Relaxed structures from a DFT study of an adatom of N on free-standing monolayer InSe

They can include metastable forms and reference structures, such as a clean host or a free molecule. Learned potentials proposed many of the starting structures, and made any amorphous part.

A slab (In72NSe72, charge +2, net moment 1 μB), relaxed in r2SCAN+rVV10:
145
Lattice="24.0428 0 0 -12.0214 20.8217 0 0 0 21" pbc="T T F"
Se -7.885 16.125 7.346
Se 11.915 16.188 7.318
Se -0.004 2.371 7.517
Se -3.983 9.24 7.55
Se 16.035 9.242 7.541
Se -5.951 12.683 7.501
Se 9.945 12.667 7.499
Se 14.072 12.683 7.466
Se -3.968 16.187 7.55
Se 5.96 19.665 7.545
Se 9.945 19.66 7.526
Se 7.995 2.311 7.626
Se 11.998 2.313 7.594
Se 16.006 2.319 7.569
Se 20.021 2.34 7.553
Se -1.999 5.792 7.573
Se 2.012 5.778 7.604
Se 5.998 5.758 7.622
Se 9.999 5.773 7.6
Se 14.011 5.78 7.571
Se 18.026 5.794 7.555
Se 0.018 9.248 7.577
Se 4.01 9.241 7.595
Se 7.996 9.229 7.591
Se 12.009 9.233 7.553
Se -1.969 12.712 7.556
Se 2.017 12.72 7.582
Se 5.995 12.715 7.567
Se 0.013 16.194 7.58
Se 4.008 16.195 7.586
Se 8.007 16.207 7.597
Se -10.047 19.67 7.578
Se -6.034 19.682 7.625
Se -2.026 19.669 7.596
Se 1.974 19.664 7.583
Se 3.995 2.281 7.678
In 14.051 17.194 8.429
In 12.008 13.874 8.52
In 23.952 0.055 8.715
In -7.95 13.853 8.72
In 15.991 0.011 8.848
In 19.954 0.031 8.807
In 18.004 3.489 8.836
In 22.022 3.488 8.839
In 16.02 6.932 8.836
In 20.03 6.939 8.841
In -5.988 10.383 8.81
In -1.989 10.403 8.842
In 10.009 10.37 8.833
In 14.026 10.375 8.798
In -3.972 13.861 8.813
In 7.984 13.869 8.825
In -5.983 17.319 8.785
In 10.033 17.357 8.797
In 8.024 0.006 8.897
In 12.006 0.004 8.871
In 1.975 3.485 8.882
In 6.017 3.469 8.922
In 10.013 3.468 8.889
In 14.008 3.471 8.858
In -0.001 6.947 8.863
In 4.006 6.942 8.89
In 8.004 6.923 8.886
In 12.014 6.922 8.856
In 2.008 10.411 8.865
In 6.001 10.409 8.864
In 0.015 13.878 8.855
In 4.003 13.883 8.864
In -1.98 17.35 8.858
In 2.004 17.356 8.866
In 5.983 17.377 8.859
In -8.052 20.78 8.887
In 14.161 16.91 11.174
In 12.041 13.534 11.308
In 23.769 0.174 11.482
In -7.932 13.826 11.516
In 15.986 0.017 11.637
In 19.904 0.072 11.588
In 14.009 3.478 11.646
In 17.991 3.509 11.622
In 22.011 3.507 11.635
In 12.018 6.931 11.644
In 16.015 6.944 11.624
In 20.027 6.946 11.628
In 0.001 6.953 11.649
In -5.986 10.387 11.595
In -1.99 10.408 11.629
In 10.024 10.383 11.627
In 14.032 10.369 11.591
In -3.973 13.865 11.6
In 0.02 13.88 11.642
In 8.016 13.9 11.603
In -5.97 17.329 11.575
In -1.977 17.348 11.644
In 6.008 17.385 11.646
In 10.008 17.481 11.612
In 8.053 0.008 11.686
In 12.016 0.005 11.659
In 4.185 0.087 11.7
In 1.981 3.487 11.667
In 6.034 3.496 11.71
In 10.019 3.475 11.678
In 8.017 6.946 11.674
In 4.008 6.954 11.675
In 2.012 10.419 11.652
In 6.01 10.43 11.651
In 4.021 13.89 11.651
In 2.015 17.357 11.654
Se -10.227 19.369 12.333
Se 10.099 12.798 12.848
Se 14.022 12.786 12.798
Se -8.008 16.153 12.808
Se -0.023 2.312 12.942
Se 12.02 2.316 12.942
Se 16.017 2.327 12.914
Se 20.001 2.352 12.895
Se -2.011 5.796 12.919
Se 1.998 5.786 12.943
Se 10.021 5.796 12.946
Se 14.023 5.796 12.92
Se 18.017 5.811 12.911
Se -4.003 9.257 12.904
Se 0.005 9.261 12.925
Se 4.02 9.272 12.94
Se 8.03 9.287 12.93
Se 12.035 9.271 12.908
Se 16.029 9.28 12.888
Se -5.998 12.71 12.866
Se -1.995 12.723 12.906
Se 2.023 12.733 12.928
Se 6.053 12.752 12.922
Se -4.009 16.179 12.884
Se 0.013 16.19 12.927
Se 4.036 16.204 12.928
Se 8.088 16.224 12.876
Se 1.992 19.667 12.934
Se 5.974 19.689 12.926
Se 9.91 19.77 12.879
Se 3.984 2.325 12.99
Se 8.018 2.308 12.976
Se 6.011 5.804 12.972
Se -5.989 19.601 12.957
Se -1.998 19.648 12.95
Se 12.267 16.791 13.149
N 12.822 18.483 13.682

A slab (In72NSe72, charge +2, net moment 1 μB), relaxed in r2SCAN+rVV10:
145
Lattice="24.0428 0 0 -12.0214 20.8217 0 0 0 21" pbc="T T F"
Se 4.003 2.311 7.206
Se 8.01 2.306 7.214
Se 12.029 2.306 7.214
Se 16.035 2.311 7.205
Se 0.009 2.352 7.151
Se 20.03 2.351 7.151
Se -2.002 5.786 7.201
Se 2.009 5.789 7.188
Se 6.002 5.783 7.216
Se 14.037 5.784 7.215
Se 18.03 5.789 7.188
Se -4.012 9.248 7.218
Se 0.01 9.248 7.214
Se 4.01 9.254 7.188
Se 8.011 9.264 7.216
Se 12.028 9.264 7.214
Se 16.027 9.253 7.189
Se -6.019 12.721 7.221
Se 2.015 12.721 7.213
Se 6.01 12.72 7.187
Se 10.019 12.73 7.205
Se 14.028 12.719 7.188
Se -8.012 16.195 7.202
Se -4.008 16.206 7.221
Se 0.004 16.205 7.216
Se 4.007 16.193 7.2
Se 7.987 16.171 7.15
Se 12.051 16.17 7.15
Se -9.98 19.653 7.151
Se -6.004 19.668 7.187
Se -2.002 19.669 7.188
Se 2 19.666 7.187
Se 5.977 19.653 7.151
Se 10.02 19.666 7.233
Se 10.02 5.784 7.258
Se -2 12.724 7.261
In 0.057 0.033 8.364
In 19.982 0.032 8.365
In 10.019 17.288 8.364
In 10.019 3.446 8.477
In -2.002 3.47 8.453
In 2.009 3.487 8.47
In 6.006 3.467 8.478
In 14.032 3.467 8.478
In 18.03 3.486 8.469
In 0.009 6.929 8.477
In 20.031 6.927 8.478
In 3.996 6.952 8.479
In 7.995 6.953 8.477
In 12.044 6.953 8.478
In 16.041 6.951 8.479
In -2 10.385 8.477
In 2.019 10.404 8.48
In 5.996 10.417 8.478
In 10.02 10.418 8.478
In 14.041 10.416 8.479
In 18.019 10.4 8.481
In -4.025 13.893 8.477
In 0.026 13.894 8.477
In 4.022 13.881 8.477
In 8.003 13.871 8.469
In 12.034 13.871 8.469
In 16.013 13.882 8.478
In -10.019 17.353 8.453
In -6.018 17.367 8.477
In -1.999 17.37 8.48
In 2.013 17.364 8.477
In 6.013 17.352 8.451
In -7.997 20.818 8.47
In -4.002 20.808 8.479
In -0.001 20.808 8.478
In 3.993 20.818 8.469
In 0.285 0.165 11.136
In 19.754 0.164 11.137
In 10.019 17.026 11.136
In -2.002 3.466 11.24
In -10.022 17.355 11.24
In 6.016 17.354 11.239
In 10.019 3.447 11.269
In 2.023 3.51 11.263
In 6.009 3.468 11.265
In 14.029 3.469 11.265
In 18.016 3.509 11.262
In 0.007 6.929 11.263
In 20.033 6.927 11.263
In 3.999 6.956 11.265
In 7.996 6.952 11.269
In 12.044 6.953 11.269
In 16.039 6.954 11.265
In -2 10.386 11.269
In 2.018 10.404 11.268
In 5.995 10.413 11.264
In 10.02 10.415 11.265
In 14.042 10.412 11.265
In 18.019 10.401 11.268
In 7.991 13.848 11.262
In 12.046 13.848 11.262
In -4.025 13.893 11.269
In 0.026 13.893 11.268
In 4.021 13.883 11.262
In 16.014 13.885 11.263
In -6.02 17.365 11.263
In -2 17.37 11.268
In 2.015 17.362 11.262
In -7.971 20.819 11.263
In -3.998 20.809 11.265
In -0.005 20.808 11.265
In 3.967 20.819 11.262
Se 10.02 19.666 12.06
Se 4.003 2.311 12.534
Se 8.01 2.306 12.532
Se 12.029 2.305 12.532
Se 16.036 2.311 12.533
Se -2.001 5.765 12.529
Se 6.001 5.784 12.53
Se 10.02 5.784 12.49
Se 14.037 5.784 12.532
Se -4.01 9.245 12.529
Se 0.008 9.245 12.532
Se 8.011 9.264 12.529
Se 12.028 9.264 12.532
Se -6.021 12.724 12.526
Se -2 12.724 12.487
Se 2.017 12.724 12.532
Se 10.019 12.732 12.533
Se -8.03 16.205 12.528
Se -4.011 16.206 12.526
Se 0.008 16.205 12.529
Se 4.025 16.204 12.528
Se 8.003 16.181 12.549
Se 5.994 19.662 12.55
Se 0.008 2.332 12.551
Se 20.031 2.332 12.55
Se 2.009 5.794 12.559
Se 18.03 5.794 12.558
Se 4.01 9.254 12.56
Se 16.027 9.253 12.56
Se 6.005 12.718 12.558
Se 14.032 12.717 12.559
Se 12.034 16.181 12.55
Se -9.998 19.662 12.55
Se -5.999 19.665 12.559
Se -2.002 19.669 12.56
Se 1.995 19.664 12.558
N 10.02 19.662 13.85

A slab (In72NSe72, net moment 1 μB), relaxed in r2SCAN+rVV10:
145
Lattice="24.0428 0 0 -12.0214 20.8217 0 0 0 21" pbc="T T F"
Se 4.022 2.324 7.537
Se 8.028 2.32 7.525
Se 12.036 2.319 7.527
Se 16.044 2.319 7.544
Se 2.004 5.785 7.54
Se 6.023 5.793 7.526
Se 10.034 5.794 7.527
Se 14.038 5.789 7.544
Se -0.009 9.24 7.549
Se 4.004 9.257 7.521
Se 8.026 9.265 7.529
Se 12.032 9.264 7.545
Se -2.017 12.717 7.542
Se 1.991 12.716 7.533
Se 6.003 12.725 7.522
Se 10.031 12.737 7.548
Se -4.023 16.194 7.549
Se -0.013 16.187 7.532
Se 3.996 16.188 7.533
Se -6.007 19.664 7.537
Se -2.002 19.661 7.519
Se 2 19.657 7.52
Se 20.053 2.301 7.602
Se -2 5.763 7.572
Se 18.04 5.772 7.567
Se -4.012 9.244 7.554
Se 16.028 9.256 7.558
Se -6.023 12.726 7.554
Se 14.016 12.741 7.571
Se -8.032 16.209 7.574
Se 8.011 16.204 7.573
Se 12.016 16.219 7.611
Se 6.015 19.656 7.567
Se 10.058 19.689 7.635
Se 0.014 2.277 7.655
Se -10.041 19.695 7.656
In 4.043 0.025 8.837
In 8.024 0.005 8.799
In 12.02 0.001 8.793
In 16.012 0.002 8.804
In 2.041 3.486 8.84
In 6.029 3.481 8.806
In 10.031 3.478 8.799
In 14.034 3.474 8.814
In -4.001 6.935 8.839
In 0.005 6.931 8.835
In 4.016 6.945 8.801
In 8.027 6.949 8.801
In 12.031 6.947 8.814
In 16.036 6.941 8.832
In -6.01 10.412 8.83
In -2.008 10.405 8.823
In 2.001 10.402 8.809
In 6.01 10.409 8.795
In 10.025 10.418 8.816
In 14.028 10.42 8.833
In -8.016 13.891 8.841
In -4.014 13.88 8.823
In -0.011 13.875 8.81
In 3.996 13.871 8.805
In 8.007 13.865 8.807
In 1.989 17.347 8.804
In 5.985 17.338 8.832
In -6.016 17.362 8.835
In -2.012 17.353 8.808
In -1.992 3.47 8.884
In 18.037 3.463 8.852
In 12.016 13.891 8.858
In -10.011 17.362 8.889
In 10.001 17.365 8.863
In 8.013 20.806 8.856
In 0.001 0.001 9.01
In 4.1 0.031 11.613
In 8.046 0.009 11.583
In 12.011 0.003 11.578
In 15.963 0.002 11.584
In 18.054 3.444 11.637
In 2.072 3.526 11.618
In 6.043 3.489 11.591
In 10.037 3.482 11.584
In 14.036 3.475 11.599
In -4.001 6.936 11.623
In 0.007 6.932 11.622
In 12.034 6.948 11.599
In 16.039 6.936 11.617
In 4.028 6.96 11.585
In 8.033 6.951 11.585
In -6.01 10.411 11.614
In -2.01 10.405 11.608
In 1.998 10.399 11.594
In 6.006 10.398 11.58
In 10.027 10.418 11.602
In 14.026 10.424 11.619
In 7.981 13.821 11.587
In -8.014 13.889 11.625
In -4.015 13.878 11.608
In -0.016 13.872 11.594
In 3.983 13.857 11.591
In 12.009 13.916 11.644
In 1.971 17.343 11.59
In 5.942 17.313 11.614
In -6.013 17.362 11.623
In -2.016 17.353 11.593
In 7.92 20.749 11.642
In -1.971 3.462 11.664
In 9.904 17.302 11.65
In -10.006 17.386 11.669
In 0.117 0.061 11.814
Se 4.062 2.344 12.893
Se 8.043 2.322 12.86
Se 12.03 2.313 12.861
Se 16.024 2.3 12.884
Se 20.058 2.257 12.905
Se -2.002 5.793 12.911
Se 2.043 5.833 12.894
Se 6.032 5.804 12.862
Se 10.03 5.791 12.867
Se 14.028 5.783 12.882
Se 18.04 5.769 12.896
Se -4.01 9.253 12.891
Se -0.003 9.254 12.88
Se 4.011 9.261 12.87
Se 8.017 9.262 12.863
Se 12.023 9.257 12.883
Se 16.028 9.254 12.888
Se -6.012 12.721 12.892
Se -2.012 12.719 12.881
Se 1.983 12.709 12.869
Se 5.979 12.694 12.873
Se 10.003 12.727 12.888
Se 14.017 12.74 12.899
Se 7.913 16.102 12.897
Se -8.003 16.191 12.913
Se -4.007 16.192 12.88
Se -0.022 16.184 12.869
Se 3.947 16.16 12.882
Se 11.984 16.247 12.911
Se 5.885 19.626 12.894
Se -9.84 19.678 12.949
Se -5.941 19.675 12.894
Se -1.991 19.665 12.869
Se 1.964 19.654 12.87
Se 0.09 2.449 12.95
Se 9.452 19.345 13.369
N 11.025 20.192 13.481

A slab (In72NSe72, net moment 3 μB), relaxed in r2SCAN+rVV10:
145
Lattice="24.0428 0 0 -12.0214 20.8217 0 0 0 21" pbc="T T F"
Se 0.001 2.314 6.594
Se 4.008 2.313 6.595
Se 8.015 2.314 6.594
Se 12.022 2.314 6.593
Se 16.03 2.313 6.594
Se 20.037 2.314 6.593
Se -2.003 5.784 6.594
Se 2.005 5.784 6.594
Se 6.012 5.784 6.594
Se 10.019 5.784 6.594
Se 14.026 5.784 6.593
Se 18.033 5.784 6.593
Se -4.006 9.254 6.594
Se 0.001 9.254 6.594
Se 4.008 9.254 6.593
Se 8.016 9.254 6.594
Se 12.022 9.254 6.594
Se 16.03 9.254 6.594
Se -6.01 12.725 6.594
Se -2.003 12.725 6.593
Se 2.005 12.724 6.593
Se 6.012 12.724 6.593
Se 10.019 12.724 6.594
Se 14.026 12.724 6.594
Se -8.013 16.194 6.595
Se -4.006 16.195 6.593
Se 0.001 16.195 6.593
Se 4.008 16.194 6.592
Se 8.017 16.196 6.598
Se 12.02 16.196 6.599
Se -10.017 19.665 6.594
Se -6.01 19.665 6.595
Se -2.003 19.665 6.593
Se 2.005 19.665 6.593
Se 6.011 19.665 6.591
Se 10.019 19.662 6.599
In 0.002 0.001 7.869
In 4.008 0 7.87
In 8.015 0 7.869
In 12.022 0 7.868
In 16.03 0 7.868
In 20.035 0 7.869
In -2.003 3.47 7.869
In 2.005 3.47 7.869
In 6.012 3.47 7.869
In 10.019 3.47 7.869
In 14.026 3.47 7.869
In 18.033 3.471 7.869
In -4.006 6.941 7.869
In 0.001 6.941 7.869
In 4.008 6.941 7.869
In 8.015 6.94 7.869
In 12.022 6.941 7.869
In 16.03 6.94 7.869
In -6.01 10.411 7.869
In -2.003 10.411 7.869
In 2.005 10.411 7.868
In 6.012 10.411 7.869
In 10.019 10.411 7.87
In 14.026 10.411 7.869
In -8.013 13.881 7.87
In -4.006 13.881 7.869
In 0.001 13.881 7.868
In 4.008 13.881 7.868
In 8.015 13.88 7.869
In 12.023 13.88 7.869
In -10.016 17.352 7.87
In -6.009 17.351 7.869
In -2.003 17.351 7.868
In 2.004 17.351 7.868
In 6.011 17.352 7.867
In 10.018 17.351 7.88
In 0.003 0.003 10.653
In 4.007 -0.001 10.655
In 8.015 0 10.654
In 12.022 0 10.653
In 16.03 0 10.653
In 20.034 0.002 10.653
In -2.003 3.47 10.654
In 2.005 3.471 10.654
In 6.012 3.47 10.654
In 10.019 3.47 10.653
In 14.026 3.47 10.653
In 18.033 3.471 10.653
In -4.006 6.941 10.654
In 0.001 6.941 10.654
In 4.008 6.941 10.654
In 8.015 6.94 10.654
In 12.022 6.941 10.654
In 16.03 6.94 10.653
In -6.009 10.411 10.654
In -2.002 10.411 10.653
In 2.005 10.411 10.653
In 6.011 10.41 10.653
In 10.019 10.412 10.655
In 14.027 10.41 10.654
In -8.013 13.881 10.655
In -4.006 13.881 10.654
In 0.001 13.881 10.653
In 4.008 13.882 10.653
In 8.015 13.879 10.653
In 12.024 13.878 10.653
In -10.014 17.353 10.654
In -6.009 17.351 10.654
In -2.003 17.351 10.653
In 2.004 17.351 10.652
In 6.009 17.353 10.651
In 10.02 17.351 10.666
Se 0.001 2.315 11.93
Se 4.008 2.314 11.929
Se 8.015 2.314 11.929
Se 12.022 2.313 11.928
Se 16.03 2.314 11.928
Se 20.036 2.315 11.929
Se -2.003 5.784 11.929
Se 2.005 5.784 11.929
Se 6.011 5.784 11.929
Se 10.019 5.784 11.929
Se 14.026 5.784 11.929
Se 18.033 5.784 11.929
Se -4.006 9.254 11.929
Se 0.001 9.254 11.928
Se 4.008 9.254 11.929
Se 8.015 9.254 11.929
Se 12.023 9.254 11.929
Se 16.03 9.254 11.929
Se -6.009 12.724 11.929
Se -2.002 12.724 11.928
Se 2.005 12.724 11.928
Se 6.011 12.724 11.929
Se 10.019 12.725 11.93
Se 14.027 12.723 11.93
Se -8.012 16.195 11.93
Se -4.005 16.195 11.929
Se 0.001 16.195 11.928
Se 4.007 16.195 11.928
Se 8.009 16.193 11.929
Se 12.028 16.191 11.931
Se -10.018 19.665 11.931
Se -6.01 19.665 11.929
Se -2.003 19.665 11.928
Se 2.005 19.665 11.928
Se 6.011 19.664 11.93
Se 10.019 19.671 11.929
N 10.005 17.349 14.409

A slab (In72NSe72, charge +1), relaxed in r2SCAN+rVV10:
145
Lattice="24.0428 0 0 -12.0214 20.8217 0 0 0 21" pbc="T T F"
Se -0.021 2.335 7.58
Se 3.985 2.308 7.623
Se 7.994 2.31 7.623
Se 12.004 2.316 7.616
Se 16.01 2.334 7.6
Se 20.018 2.351 7.612
Se -1.999 5.808 7.603
Se 1.999 5.771 7.632
Se 5.995 5.774 7.626
Se 9.998 5.78 7.609
Se 14.011 5.794 7.588
Se 18.03 5.821 7.581
Se 4.012 9.245 7.633
Se 8.005 9.245 7.621
Se -3.986 9.27 7.602
Se 0.021 9.268 7.609
Se 12.017 9.252 7.595
Se 16.041 9.27 7.575
Se -5.981 12.729 7.6
Se -1.97 12.736 7.61
Se 2.035 12.738 7.627
Se 6.024 12.722 7.631
Se 10.023 12.711 7.603
Se 14.051 12.717 7.582
Se -7.975 16.179 7.588
Se -3.97 16.197 7.603
Se 0.036 16.207 7.623
Se 4.039 16.211 7.633
Se 12.058 16.166 7.633
Se -9.986 19.631 7.561
Se -6 19.661 7.608
Se -1.994 19.67 7.623
Se 2.013 19.674 7.627
Se 9.985 19.654 7.636
Se 8.028 16.184 7.667
Se 6.038 19.692 7.675
In 0.038 0.003 8.776
In 8.018 -0.002 8.895
In 12.021 0.01 8.898
In 16.018 0.034 8.881
In 20.055 0.062 8.895
In -2.009 3.506 8.874
In 1.983 3.46 8.903
In 5.992 3.464 8.902
In 9.997 3.473 8.892
In 13.999 3.493 8.876
In 17.996 3.524 8.859
In 4.001 6.932 8.91
In 8 6.931 8.897
In 12.005 6.94 8.873
In -4.007 6.963 8.877
In 0.006 6.962 8.888
In 16.013 6.965 8.853
In -5.999 10.414 8.87
In -1.983 10.424 8.885
In 2.017 10.421 8.9
In 6.012 10.403 8.907
In 10.016 10.393 8.883
In 14.032 10.401 8.857
In 8.033 13.839 8.916
In 12.045 13.821 8.877
In -7.99 13.868 8.872
In -3.978 13.884 8.881
In 0.026 13.89 8.897
In 4.031 13.889 8.911
In -9.959 17.334 8.87
In -5.977 17.342 8.874
In 10.054 17.326 8.86
In -1.977 17.354 8.893
In 2.027 17.361 8.908
In 6.021 17.359 8.918
In -8.007 20.809 8.874
In 11.994 20.7 11.54
In 17.922 3.63 11.639
In 15.989 6.996 11.637
In 14.036 10.388 11.642
In 12.015 0.014 11.686
In 15.978 0.074 11.666
In 19.845 0.391 11.67
In 1.924 3.395 11.695
In -2.033 3.531 11.659
In 5.97 3.454 11.689
In 9.983 3.472 11.678
In 13.976 3.505 11.662
In 3.983 6.91 11.697
In 7.99 6.925 11.683
In 11.995 6.941 11.659
In -4.009 6.974 11.664
In 0.008 6.966 11.672
In -5.996 10.415 11.656
In -1.977 10.428 11.67
In 2.022 10.426 11.686
In 6.012 10.404 11.695
In 10.012 10.386 11.67
In 12.078 13.761 11.657
In -7.978 13.856 11.659
In -3.97 13.885 11.666
In 0.035 13.894 11.683
In 4.045 13.9 11.697
In 8.057 13.865 11.699
In 10.253 17.184 11.674
In -9.929 17.292 11.656
In -5.961 17.339 11.658
In -1.965 17.356 11.678
In 2.049 17.367 11.694
In 6.076 17.368 11.693
In -8.034 20.796 11.66
In -4.015 20.818 11.681
N 10.553 19.238 12.366
Se -0.135 2.155 12.896
Se 15.999 2.372 12.944
Se 1.962 5.726 12.949
Se -1.999 5.82 12.949
Se 14.012 5.811 12.933
Se 17.988 5.892 12.948
Se -3.989 9.277 12.941
Se 12.03 9.25 12.933
Se 16.035 9.277 12.94
Se -5.973 12.722 12.938
Se 14.083 12.675 12.949
Se -7.945 16.167 12.949
Se -3.966 16.196 12.949
Se 8.124 16.231 12.926
Se -10.071 19.617 12.909
Se -6.03 19.649 12.94
Se 6.024 19.724 12.949
Se 3.956 2.274 12.953
Se 7.985 2.306 12.956
Se 12 2.328 12.952
Se 19.924 2.589 13.006
Se 5.99 5.763 12.969
Se 10.004 5.783 12.952
Se 4.005 9.237 12.962
Se 8.014 9.24 12.959
Se 0.018 9.269 12.959
Se -1.97 12.737 12.952
Se 2.04 12.743 12.964
Se 6.042 12.732 12.97
Se 10.05 12.694 12.963
Se 12.181 16.049 12.969
Se 0.044 16.211 12.96
Se 4.073 16.228 12.972
Se -2.001 19.669 12.956
Se 2.023 19.688 12.969
Se 9.237 19.707 13.439

A slab (In72NSe72, charge +1), relaxed in r2SCAN+rVV10:
145
Lattice="24.0428 0 0 -12.0214 20.8217 0 0 0 21" pbc="T T F"
Se 0.004 2.499 7.58
Se -2.012 5.873 7.734
Se 2.021 5.872 7.738
Se -9.977 19.602 7.683
Se 9.988 19.602 7.683
Se 4.006 2.277 7.841
Se 20.044 2.279 7.838
Se 10.018 5.74 7.843
Se 14.033 5.74 7.843
Se 6.007 5.754 7.819
Se 18.045 5.756 7.818
Se 8.007 9.216 7.807
Se 12.026 9.201 7.81
Se 16.046 9.216 7.807
Se -4.01 9.294 7.789
Se 0.005 9.322 7.787
Se 4.019 9.293 7.788
Se -6.007 12.736 7.814
Se 6.017 12.736 7.813
Se 10.007 12.668 7.778
Se 14.046 12.668 7.779
Se -2.003 12.771 7.823
Se 2.012 12.77 7.822
Se 12.026 16.125 7.772
Se -8.018 16.184 7.819
Se -4.012 16.219 7.841
Se 4.02 16.219 7.838
Se 8.026 16.185 7.818
Se 8.009 2.29 7.866
Se 12.025 2.289 7.886
Se 16.041 2.29 7.864
Se 0.004 16.231 7.857
Se -6.061 19.677 7.93
Se -2.02 19.678 7.899
Se 2.027 19.678 7.899
Se 6.067 19.677 7.925
In 0.005 0.093 8.593
In -2.002 3.56 8.975
In 2.008 3.558 8.977
In 0.003 7.002 9.029
In 12.026 13.791 9.04
In 10.015 3.445 9.148
In 14.036 3.445 9.147
In 6.009 3.46 9.12
In 18.04 3.46 9.118
In 8.014 6.912 9.099
In 12.026 6.9 9.109
In 16.038 6.913 9.099
In -4.016 6.985 9.058
In 4.027 6.985 9.059
In -2.009 10.449 9.076
In 2.019 10.449 9.076
In 6.027 10.418 9.081
In 10.019 10.36 9.075
In 14.033 10.36 9.075
In 18.025 10.418 9.082
In -4.015 13.899 9.107
In 0.005 13.907 9.111
In 4.024 13.899 9.105
In 8.039 13.855 9.08
In 16.014 13.855 9.081
In -6.024 17.324 9.129
In 6.031 17.324 9.127
In 10.057 17.313 9.052
In 13.994 17.313 9.052
In -2.01 17.353 9.146
In 2.019 17.352 9.145
In -8.116 20.799 9.131
In 8.121 20.799 9.125
In 7.996 0.001 9.175
In 16.055 0.001 9.173
In 0.004 20.809 9.175
In 0.015 0.613 11.328
In -2.033 3.655 11.762
In 2.042 3.655 11.764
In -4.029 7.009 11.843
In 0.003 7.029 11.817
In 4.04 7.011 11.843
In 12.026 13.722 11.818
In 13.972 17.249 11.842
In 10.081 17.253 11.842
In 5.981 3.441 11.905
In 10.004 3.435 11.936
In 14.046 3.436 11.935
In 18.069 3.442 11.903
In 8.008 6.901 11.886
In 12.026 6.889 11.895
In 16.044 6.902 11.885
In 10.015 10.338 11.861
In 14.037 10.337 11.861
In 6.033 10.422 11.866
In 18.02 10.422 11.867
In -2.012 10.458 11.862
In 2.022 10.458 11.862
In 8.048 13.841 11.866
In 16.006 13.84 11.867
In -4.023 13.905 11.894
In 0.005 13.912 11.897
In 4.032 13.905 11.893
In -6.054 17.324 11.905
In 6.061 17.326 11.904
In -2.019 17.355 11.931
In 2.028 17.355 11.93
In 8.296 20.785 11.944
In -8.296 20.784 11.952
In -4.091 20.818 11.96
In 0.004 20.804 11.963
In 4.098 20.819 11.958
Se 0.003 2.562 13.028
N 12.029 20.214 13.035
Se 3.886 2.324 13.122
Se 20.163 2.325 13.117
Se 5.974 5.77 13.149
Se 18.078 5.77 13.148
Se -2.005 5.891 13.11
Se 2.014 5.892 13.108
Se 8.004 9.218 13.149
Se 12.026 9.21 13.149
Se -4.01 9.296 13.145
Se 0.005 9.311 13.125
Se 4.02 9.297 13.145
Se 10.021 12.645 13.141
Se 14.031 12.645 13.141
Se 12.025 16.012 13.103
Se -6.215 19.666 13.149
Se 6.219 19.665 13.15
Se 7.967 2.309 13.221
Se 12.025 2.303 13.217
Se 16.082 2.309 13.22
Se 10.008 5.761 13.181
Se 14.044 5.761 13.181
Se 16.048 9.218 13.15
Se -6.026 12.728 13.155
Se 6.035 12.729 13.153
Se -2.009 12.757 13.16
Se 2.019 12.757 13.159
Se -8.064 16.16 13.153
Se -4.042 16.212 13.196
Se 0.004 16.215 13.194
Se 4.05 16.21 13.196
Se 8.073 16.162 13.15
Se -2.054 19.667 13.211
Se 2.062 19.667 13.21
Se -10.352 19.404 13.42
Se 10.364 19.411 13.413
